Relaxed structures from a DFT study of gaseous Sn(SH)4; name: tetrakis(sulfanyl)tin

They can include metastable forms and fragments. An ion may have rearranged or come apart. Learned potentials proposed many of the starting structures.

The neutral form of Sn(SH)4 (4 H, 4 S and 1 Sn atoms, singlet), relaxed in ωB97X-D3(BJ):
9
pbc="F F F"
Sn -0.001 0 -0.002
S 0.795 -1.821 -1.292
H -0.403 -2.022 -1.859
S 1.679 0.267 1.648
H 1.244 1.49 1.98
S -2.14 -0.403 0.933
H -1.65 -1.256 1.844
S -0.339 1.956 -1.295
H 0.814 1.79 -1.957

The cation of Sn(SH)4 (4 H, 4 S and 1 Sn atoms, charge +1, doublet), relaxed in ωB97X-D3(BJ):
9
pbc="F F F"
Sn -0.028 0.028 -0.188
S 0.464 -1.719 -1.64
H -0.519 -1.373 -2.489
S 1.649 0.057 1.578
H 1.316 1.302 1.961
S -1.137 -0.575 1.895
H -0.766 -1.863 1.794
S -0.834 2.096 -0.879
H -0.145 2.05 -2.032

The anion of Sn(SH)4 (4 H, 4 S and 1 Sn atoms, charge -1, doublet), relaxed in ωB97X-D3(BJ):
9
pbc="F F F"
Sn 0.211 0.334 0.017
S 0.854 -1.729 -1.143
H 0.048 -1.444 -2.173
S 1.656 -0.311 2.052
H 1.264 0.779 2.724
S -1.978 -0.103 1.035
H -1.42 -0.826 2.014
S -0.911 1.515 -1.983
H 0.275 1.784 -2.542
